Relaxed structures from a DFT study of the step H* + H* → H2(g) (with one atom from each of two neighbouring top atoms that aren't dimerised (GeH-H and GeH-H); each site atom also has an outer H) on H-covered Si(001)-2×1

They can include metastable forms, forms that only their symmetry keeps from distorting, and reference structures, such as a clean host or a free molecule. Many lattices were held, and may come from another functional. Learned potentials proposed many of the starting structures, and made any amorphous part.

A slab (2 Ge, 50 H and 110 Si atoms), relaxed in r2SCAN+rVV10 with the first 64 atoms held:
162
Lattice="15.3748 0 0 0 15.3748 0 0 0 20" pbc="T T F"
H 1.922 0.789 4.75
H 5.766 0.789 4.75
H 9.609 0.789 4.75
H 13.453 0.789 4.75
H 1.922 3.055 4.75
H 5.766 3.055 4.75
H 9.609 3.055 4.75
H 13.453 3.055 4.75
H 1.922 4.633 4.75
H 5.766 4.633 4.75
H 9.609 4.633 4.75
H 13.453 4.633 4.75
H 1.922 6.899 4.75
H 5.766 6.899 4.75
H 9.609 6.899 4.75
H 13.453 6.899 4.75
H 1.922 8.476 4.75
H 5.766 8.476 4.75
H 9.609 8.476 4.75
H 13.453 8.476 4.75
H 1.922 10.742 4.75
H 5.766 10.742 4.75
H 9.609 10.742 4.75
H 13.453 10.742 4.75
H 1.922 12.32 4.75
H 5.766 12.32 4.75
H 9.609 12.32 4.75
H 13.453 12.32 4.75
H 1.922 14.586 4.75
H 5.766 14.586 4.75
H 9.609 14.586 4.75
H 13.453 14.586 4.75
Si 1.922 1.922 5.718
Si 5.766 1.922 5.718
Si 9.609 1.922 5.718
Si 13.453 1.922 5.718
Si 1.922 5.766 5.718
Si 5.766 5.766 5.718
Si 9.609 5.766 5.718
Si 13.453 5.766 5.718
Si 1.922 9.609 5.718
Si 5.766 9.609 5.718
Si 9.609 9.609 5.718
Si 13.453 9.609 5.718
Si 1.922 13.453 5.718
Si 5.766 13.453 5.718
Si 9.609 13.453 5.718
Si 13.453 13.453 5.718
Si 0 1.922 7.077
Si 3.844 1.922 7.077
Si 7.687 1.922 7.077
Si 11.531 1.922 7.077
Si 0 5.766 7.077
Si 3.844 5.766 7.077
Si 7.687 5.766 7.077
Si 11.531 5.766 7.077
Si 0 9.609 7.077
Si 3.844 9.609 7.077
Si 7.687 9.609 7.077
Si 11.531 9.609 7.077
Si 0 13.453 7.077
Si 3.844 13.453 7.077
Si 7.687 13.453 7.077
Si 11.531 13.453 7.077
Si 3.876 0 8.433
Si 7.654 0 8.432
Si 11.565 0 8.432
Si 15.342 0 8.433
Si 3.87 3.839 8.424
Si 7.667 3.848 8.442
Si 11.552 3.847 8.442
Si 15.348 3.839 8.424
Si 3.877 7.687 8.433
Si 7.654 7.687 8.436
Si 11.565 7.687 8.436
Si 15.342 7.687 8.433
Si 3.87 11.535 8.424
Si 7.667 11.527 8.442
Si 11.552 11.527 8.442
Si 15.349 11.535 8.424
Si 1.922 0 9.705
Si 9.609 0 9.702
Si 1.922 3.842 9.703
Si 1.922 7.687 9.705
Si 9.609 7.687 9.711
Si 1.922 11.533 9.703
Si 9.609 3.877 9.753
Si 9.609 11.497 9.753
Si 5.765 0 9.873
Si 13.453 0 9.873
Si 5.757 3.828 9.851
Si 13.461 3.828 9.851
Si 5.764 7.687 9.875
Si 13.454 7.687 9.875
Si 5.757 11.546 9.851
Si 13.462 11.547 9.851
Si 1.922 1.921 11.018
Si 9.609 1.923 11.022
Si 1.922 5.763 11.016
Si 1.922 9.611 11.016
Si 1.922 13.453 11.019
Si 9.609 13.452 11.021
Si 9.609 5.821 11.091
Si 9.609 9.554 11.091
Si 5.751 5.736 11.243
Si 13.468 5.736 11.243
Si 5.751 9.639 11.243
Si 13.468 9.639 11.243
Si 5.764 1.921 11.272
Si 13.454 1.921 11.272
Si 5.764 13.454 11.272
Si 13.454 13.454 11.272
Si 0.11 1.922 12.511
Si 3.733 1.922 12.511
Si 7.797 1.916 12.512
Si 11.421 1.916 12.512
Si 7.745 5.736 12.52
Si 11.473 5.737 12.519
Si 0.108 5.761 12.504
Si 3.736 5.761 12.504
Si 0.108 9.614 12.504
Si 3.736 9.614 12.505
Si 7.745 9.638 12.52
Si 11.473 9.638 12.519
Si 0.11 13.453 12.511
Si 3.733 13.453 12.512
Si 7.797 13.459 12.512
Si 11.421 13.459 12.512
Si 0.718 0 13.729
Si 3.126 0 13.729
Si 8.405 0 13.734
Si 10.813 0 13.734
Si 0.718 3.844 13.728
Si 3.125 3.844 13.728
Si 8.403 3.83 13.738
Si 10.816 3.83 13.738
Si 0.719 7.687 13.714
Si 3.124 7.687 13.714
Si 0.718 11.53 13.729
Si 3.126 11.53 13.729
Si 8.403 11.545 13.738
Si 10.816 11.545 13.738
Ge 7.553 7.687 13.879
Ge 11.665 7.687 13.879
H 6.128 7.687 14.46
H 13.089 7.687 14.462
H 0.184 0 15.123
H 3.66 0.001 15.123
H 7.869 -0.001 15.126
H 11.35 0.001 15.127
H 0.182 3.845 15.121
H 3.662 3.846 15.121
H 7.873 3.821 15.134
H 11.346 3.822 15.133
H 0.207 7.687 15.115
H 3.636 7.687 15.115
H 8.512 7.687 15.071
H 10.703 7.687 15.069
H 0.182 11.528 15.121
H 3.662 11.529 15.122
H 7.873 11.553 15.133
H 11.346 11.553 15.134

A slab (2 Ge, 50 H and 110 Si atoms), relaxed in rev-vdW-DF2 with the first 64 atoms held:
162
Lattice="15.3748 0 0 0 15.3748 0 0 0 20" pbc="T T F"
H 1.922 0.789 4.75
H 5.766 0.789 4.75
H 9.609 0.789 4.75
H 13.453 0.789 4.75
H 1.922 3.055 4.75
H 5.766 3.055 4.75
H 9.609 3.055 4.75
H 13.453 3.055 4.75
H 1.922 4.633 4.75
H 5.766 4.633 4.75
H 9.609 4.633 4.75
H 13.453 4.633 4.75
H 1.922 6.899 4.75
H 5.766 6.899 4.75
H 9.609 6.899 4.75
H 13.453 6.899 4.75
H 1.922 8.476 4.75
H 5.766 8.476 4.75
H 9.609 8.476 4.75
H 13.453 8.476 4.75
H 1.922 10.742 4.75
H 5.766 10.742 4.75
H 9.609 10.742 4.75
H 13.453 10.742 4.75
H 1.922 12.32 4.75
H 5.766 12.32 4.75
H 9.609 12.32 4.75
H 13.453 12.32 4.75
H 1.922 14.586 4.75
H 5.766 14.586 4.75
H 9.609 14.586 4.75
H 13.453 14.586 4.75
Si 1.922 1.922 5.718
Si 5.766 1.922 5.718
Si 9.609 1.922 5.718
Si 13.453 1.922 5.718
Si 1.922 5.766 5.718
Si 5.766 5.766 5.718
Si 9.609 5.766 5.718
Si 13.453 5.766 5.718
Si 1.922 9.609 5.718
Si 5.766 9.609 5.718
Si 9.609 9.609 5.718
Si 13.453 9.609 5.718
Si 1.922 13.453 5.718
Si 5.766 13.453 5.718
Si 9.609 13.453 5.718
Si 13.453 13.453 5.718
Si 0 1.922 7.077
Si 3.844 1.922 7.077
Si 7.687 1.922 7.077
Si 11.531 1.922 7.077
Si 0 5.766 7.077
Si 3.844 5.766 7.077
Si 7.687 5.766 7.077
Si 11.531 5.766 7.077
Si 0 9.609 7.077
Si 3.844 9.609 7.077
Si 7.687 9.609 7.077
Si 11.531 9.609 7.077
Si 0 13.453 7.077
Si 3.844 13.453 7.077
Si 7.687 13.453 7.077
Si 11.531 13.453 7.077
Si 3.876 0 8.444
Si 7.653 0 8.443
Si 11.565 0 8.443
Si 15.342 0 8.444
Si 3.869 3.839 8.435
Si 15.349 3.839 8.434
Si 3.877 7.687 8.444
Si 7.652 7.687 8.446
Si 11.566 7.687 8.446
Si 15.342 7.687 8.444
Si 3.87 11.536 8.435
Si 15.349 11.536 8.435
Si 7.667 3.848 8.453
Si 11.551 3.847 8.453
Si 7.667 11.527 8.453
Si 11.551 11.527 8.453
Si 1.922 0 9.727
Si 9.609 0 9.722
Si 1.922 3.842 9.725
Si 1.922 7.687 9.727
Si 9.609 7.687 9.73
Si 1.922 11.533 9.725
Si 9.609 3.879 9.775
Si 9.609 11.496 9.775
Si 5.765 0 9.893
Si 13.454 0 9.893
Si 5.757 3.828 9.869
Si 13.462 3.828 9.869
Si 5.764 7.687 9.895
Si 13.454 7.687 9.895
Si 5.757 11.547 9.869
Si 13.462 11.547 9.869
Si 1.922 5.763 11.049
Si 1.922 9.611 11.049
Si 1.922 1.921 11.052
Si 9.609 1.922 11.051
Si 9.609 5.822 11.123
Si 9.609 9.553 11.123
Si 1.922 13.453 11.052
Si 9.609 13.452 11.051
Si 5.764 1.921 11.299
Si 13.455 1.921 11.299
Si 5.751 5.735 11.27
Si 13.468 5.735 11.27
Si 5.751 9.64 11.27
Si 13.468 9.64 11.27
Si 5.764 13.453 11.299
Si 13.455 13.453 11.299
Si 7.795 1.915 12.55
Si 11.424 1.915 12.549
Si 0.105 5.761 12.544
Si 3.739 5.761 12.544
Si 0.105 9.614 12.544
Si 3.739 9.614 12.544
Si 7.795 13.459 12.549
Si 11.424 13.459 12.549
Si 0.107 1.922 12.552
Si 3.736 1.922 12.552
Si 7.743 5.736 12.56
Si 11.476 5.736 12.56
Si 7.743 9.639 12.56
Si 11.476 9.639 12.56
Si 0.107 13.452 12.552
Si 3.737 13.452 12.552
Si 0.713 0 13.781
Si 3.13 0 13.781
Si 8.401 0 13.783
Si 10.817 0 13.783
Si 0.713 3.845 13.781
Si 3.13 3.845 13.781
Si 8.399 3.828 13.789
Si 10.82 3.828 13.789
Si 0.716 7.687 13.764
Si 3.128 7.687 13.764
Si 0.714 11.53 13.781
Si 3.13 11.529 13.781
Si 8.399 11.547 13.789
Si 10.82 11.547 13.789
Ge 7.543 7.687 13.936
Ge 11.674 7.687 13.936
H 6.106 7.687 14.521
H 13.111 7.687 14.523
H 8.514 7.687 15.137
H 10.701 7.688 15.136
H 0.168 0 15.184
H 3.676 0.001 15.184
H 7.852 -0.001 15.185
H 11.366 0.001 15.185
H 0.165 3.846 15.183
H 3.678 3.847 15.183
H 7.857 3.818 15.193
H 11.362 3.819 15.193
H 0.195 7.687 15.176
H 3.648 7.687 15.176
H 0.165 11.527 15.183
H 3.678 11.528 15.183
H 7.856 11.556 15.193
H 11.362 11.556 15.193

A slab (2 Ge, 50 H and 110 Si atoms), relaxed in PBEsol with the first 64 atoms held:
162
Lattice="15.3748 0 0 0 15.3748 0 0 0 20" pbc="T T F"
H 1.922 0.789 4.75
H 5.766 0.789 4.75
H 9.609 0.789 4.75
H 13.453 0.789 4.75
H 1.922 3.055 4.75
H 5.766 3.055 4.75
H 9.609 3.055 4.75
H 13.453 3.055 4.75
H 1.922 4.633 4.75
H 5.766 4.633 4.75
H 9.609 4.633 4.75
H 13.453 4.633 4.75
H 1.922 6.899 4.75
H 5.766 6.899 4.75
H 9.609 6.899 4.75
H 13.453 6.899 4.75
H 1.922 8.476 4.75
H 5.766 8.476 4.75
H 9.609 8.476 4.75
H 13.453 8.476 4.75
H 1.922 10.742 4.75
H 5.766 10.742 4.75
H 9.609 10.742 4.75
H 13.453 10.742 4.75
H 1.922 12.32 4.75
H 5.766 12.32 4.75
H 9.609 12.32 4.75
H 13.453 12.32 4.75
H 1.922 14.586 4.75
H 5.766 14.586 4.75
H 9.609 14.586 4.75
H 13.453 14.586 4.75
Si 1.922 1.922 5.718
Si 5.766 1.922 5.718
Si 9.609 1.922 5.718
Si 13.453 1.922 5.718
Si 1.922 5.766 5.718
Si 5.766 5.766 5.718
Si 9.609 5.766 5.718
Si 13.453 5.766 5.718
Si 1.922 9.609 5.718
Si 5.766 9.609 5.718
Si 9.609 9.609 5.718
Si 13.453 9.609 5.718
Si 1.922 13.453 5.718
Si 5.766 13.453 5.718
Si 9.609 13.453 5.718
Si 13.453 13.453 5.718
Si 0 1.922 7.077
Si 3.844 1.922 7.077
Si 7.687 1.922 7.077
Si 11.531 1.922 7.077
Si 0 5.766 7.077
Si 3.844 5.766 7.077
Si 7.687 5.766 7.077
Si 11.531 5.766 7.077
Si 0 9.609 7.077
Si 3.844 9.609 7.077
Si 7.687 9.609 7.077
Si 11.531 9.609 7.077
Si 0 13.453 7.077
Si 3.844 13.453 7.077
Si 7.687 13.453 7.077
Si 11.531 13.453 7.077
Si 3.878 0 8.432
Si 7.651 0 8.431
Si 11.567 0 8.431
Si 15.34 0 8.432
Si 3.871 3.84 8.423
Si 7.666 3.848 8.441
Si 11.552 3.848 8.441
Si 15.347 3.84 8.423
Si 3.879 7.687 8.432
Si 7.65 7.687 8.434
Si 11.568 7.687 8.434
Si 15.34 7.687 8.432
Si 3.872 11.535 8.423
Si 7.666 11.527 8.441
Si 11.552 11.527 8.441
Si 15.347 11.535 8.423
Si 1.922 0 9.702
Si 9.609 0 9.698
Si 1.922 3.843 9.702
Si 1.922 7.687 9.703
Si 9.609 7.687 9.705
Si 1.922 11.532 9.702
Si 5.757 3.828 9.85
Si 9.609 3.88 9.753
Si 5.757 11.547 9.85
Si 9.609 11.495 9.753
Si 13.461 11.547 9.85
Si 5.765 0 9.873
Si 13.453 0 9.873
Si 13.461 3.828 9.85
Si 5.764 7.687 9.876
Si 13.454 7.687 9.876
Si 1.922 1.921 11.018
Si 9.609 1.922 11.018
Si 1.922 5.764 11.017
Si 1.922 9.61 11.017
Si 1.922 13.453 11.018
Si 9.609 13.452 11.018
Si 9.609 5.822 11.09
Si 9.609 9.552 11.09
Si 5.751 5.736 11.241
Si 13.467 5.736 11.242
Si 5.751 9.639 11.242
Si 13.468 9.638 11.241
Si 5.764 1.921 11.269
Si 13.455 1.921 11.269
Si 5.764 13.454 11.269
Si 13.454 13.453 11.269
Si 0.109 1.922 12.508
Si 3.734 1.922 12.508
Si 7.796 1.915 12.506
Si 11.422 1.915 12.506
Si 7.745 5.738 12.518
Si 11.474 5.739 12.518
Si 0.106 5.761 12.503
Si 3.737 5.761 12.503
Si 0.106 9.614 12.502
Si 3.737 9.614 12.503
Si 7.745 9.636 12.518
Si 11.474 9.636 12.518
Si 0.109 13.453 12.508
Si 3.735 13.453 12.508
Si 7.796 13.46 12.506
Si 11.422 13.46 12.506
Si 0.722 0 13.722
Si 3.122 0 13.722
Si 8.41 0 13.725
Si 10.809 0 13.725
Si 0.722 3.844 13.722
Si 3.122 3.844 13.722
Si 8.407 3.829 13.729
Si 10.812 3.829 13.728
Si 0.72 7.687 13.71
Si 3.123 7.687 13.71
Si 0.722 11.531 13.722
Si 3.122 11.531 13.722
Si 8.407 11.546 13.728
Si 10.811 11.546 13.728
Ge 7.55 7.687 13.879
Ge 11.668 7.687 13.879
H 6.113 7.687 14.459
H 13.103 7.687 14.461
H 0.188 0 15.131
H 3.655 0.001 15.131
H 7.873 -0.001 15.133
H 11.346 0.001 15.133
H 0.187 3.844 15.13
H 3.657 3.845 15.13
H 7.88 3.819 15.139
H 11.339 3.819 15.139
H 0.198 7.687 15.123
H 3.645 7.688 15.123
H 8.528 7.687 15.069
H 10.687 7.688 15.067
H 0.187 11.53 15.13
H 3.657 11.531 15.13
H 7.879 11.555 15.139
H 11.339 11.556 15.139
